Relaxed surfaces of SmIrIn (P63mc)

Miller indices refer to the conventional cell with roughly a = 4.7 Å, c = 7.1 Å. A slab's termination, or an adsorbate's site, needn't be the most stable one. Unless it was free, the lattice is the bulk crystal's, which may come from another functional.

A (0001) slab (4 In, 4 Ir and 4 Sm atoms), relaxed in RPBE with the first 6 atoms held:
12
Lattice="4.7616 0 0 -2.3808 4.1236 0 0 0 27.7993" pbc="T T F"
Sm 0 0 11.247
Ir 0 2.749 12.874
In 2.381 1.375 13.036
Sm 0 0 14.764
Ir 2.381 1.375 16.391
In 0 2.749 16.553
Sm 0 0 7.84
Ir 2.381 1.375 9.199
In 0 2.749 9.559
Sm 0 0 18.337
Ir 0 2.749 19.478
In 2.381 1.375 20.256

A (0001) slab with C added as an adsorbate (1 C, 12 In, 12 Ir and 12 Sm atoms), relaxed in RPBE with the first 27 atoms held:
37
Lattice="0 8.2473 0 -7.1423 4.1236 0 0 0 27.7993" pbc="T T F"
In -2.381 1.375 6.294
In -4.762 5.498 6.294
In 0 5.498 6.294
Ir -4.762 2.749 7.071
Ir 0 2.749 7.071
Ir -2.381 6.873 7.071
Sm 0 0 8.212
Sm -2.381 4.124 8.212
Sm -4.762 8.247 8.212
In -4.762 2.749 9.997
In 0 2.749 9.997
In -2.381 6.873 9.997
Ir -2.381 1.375 10.159
Ir -4.762 5.498 10.159
Ir 0 5.498 10.159
Sm 0 0 11.786
Sm -2.381 4.124 11.786
Sm -4.762 8.247 11.786
In -2.381 1.375 13.514
In -4.762 5.498 13.514
In 0 5.498 13.514
Ir -4.762 2.749 13.675
Ir 0 2.749 13.675
Ir -2.381 6.873 13.675
Sm 0 0 15.303
Sm -2.381 4.124 15.303
Sm -4.762 8.247 15.303
In -2.41 6.89 16.894
In -4.788 2.772 16.951
In -0.033 2.761 16.951
Ir -4.783 5.514 17.375
Ir -7.107 9.601 17.405
Ir -2.405 9.633 17.375
Sm -4.666 8.192 18.701
Sm -0.167 0.201 18.85
Sm -2.638 4.168 18.85
C -0.672 5.886 19.015

A (0001) slab with C added as an adsorbate (1 C, 12 In, 12 Ir and 12 Sm atoms), relaxed in RPBE with the first 27 atoms held:
37
Lattice="0 8.2473 0 -7.1423 4.1236 0 0 0 27.7993" pbc="T T F"
Sm 0 0 6.59
Sm -2.381 4.124 6.59
Sm -4.762 8.247 6.59
Ir -2.381 1.375 7.949
Ir -4.762 5.498 7.949
Ir 0 5.498 7.949
In -4.762 2.749 8.309
In 0 2.749 8.309
In -2.381 6.873 8.309
Sm 0 0 9.997
Sm -2.381 4.124 9.997
Sm -4.762 8.247 9.997
Ir -4.762 2.749 11.624
Ir 0 2.749 11.624
Ir -2.381 6.873 11.624
In -2.381 1.375 11.786
In -4.762 5.498 11.786
In 0 5.498 11.786
Sm 0 0 13.514
Sm -2.381 4.124 13.514
Sm -4.762 8.247 13.514
Ir -2.381 1.375 15.141
Ir -4.762 5.498 15.141
Ir 0 5.498 15.141
In -4.762 2.749 15.303
In 0 2.749 15.303
In -2.381 6.873 15.303
Sm -7.134 4.128 16.989
Sm -2.681 4.378 17.225
Sm -4.692 7.86 17.225
Ir -2.17 6.994 18.392
Ir -4.965 3.253 18.77
Ir -6.808 6.445 18.77
In -2.449 1.535 18.852
In -7.038 9.482 18.852
C -5.778 4.912 19.025
In -3.841 6.03 20.283

A (0001) slab (12 In, 12 Ir and 12 Sm atoms), relaxed in RPBE with the first 27 atoms held:
36
Lattice="0 8.2473 0 -7.1423 4.1236 0 0 0 27.7993" pbc="T T F"
In -2.381 1.375 6.294
In -4.762 5.498 6.294
In 0 5.498 6.294
Ir -4.762 2.749 7.071
Ir 0 2.749 7.071
Ir -2.381 6.873 7.071
Sm 0 0 8.212
Sm -2.381 4.124 8.212
Sm -4.762 8.247 8.212
In -4.762 2.749 9.997
In 0 2.749 9.997
In -2.381 6.873 9.997
Ir -2.381 1.375 10.159
Ir -4.762 5.498 10.159
Ir 0 5.498 10.159
Sm 0 0 11.786
Sm -2.381 4.124 11.786
Sm -4.762 8.247 11.786
In -2.381 1.375 13.514
In -4.762 5.498 13.514
In 0 5.498 13.514
Ir -4.762 2.749 13.675
Ir 0 2.749 13.675
Ir -2.381 6.873 13.675
Sm 0 0 15.303
Sm -2.381 4.124 15.303
Sm -4.762 8.247 15.303
In -4.761 2.75 16.979
In 0 2.749 16.979
In -2.381 6.873 16.968
Ir -4.76 5.499 17.333
Ir -0.001 5.499 17.332
Ir -2.38 9.62 17.333
Sm -2.382 4.131 18.698
Sm -4.759 8.246 18.698
Sm -0.007 8.244 18.698
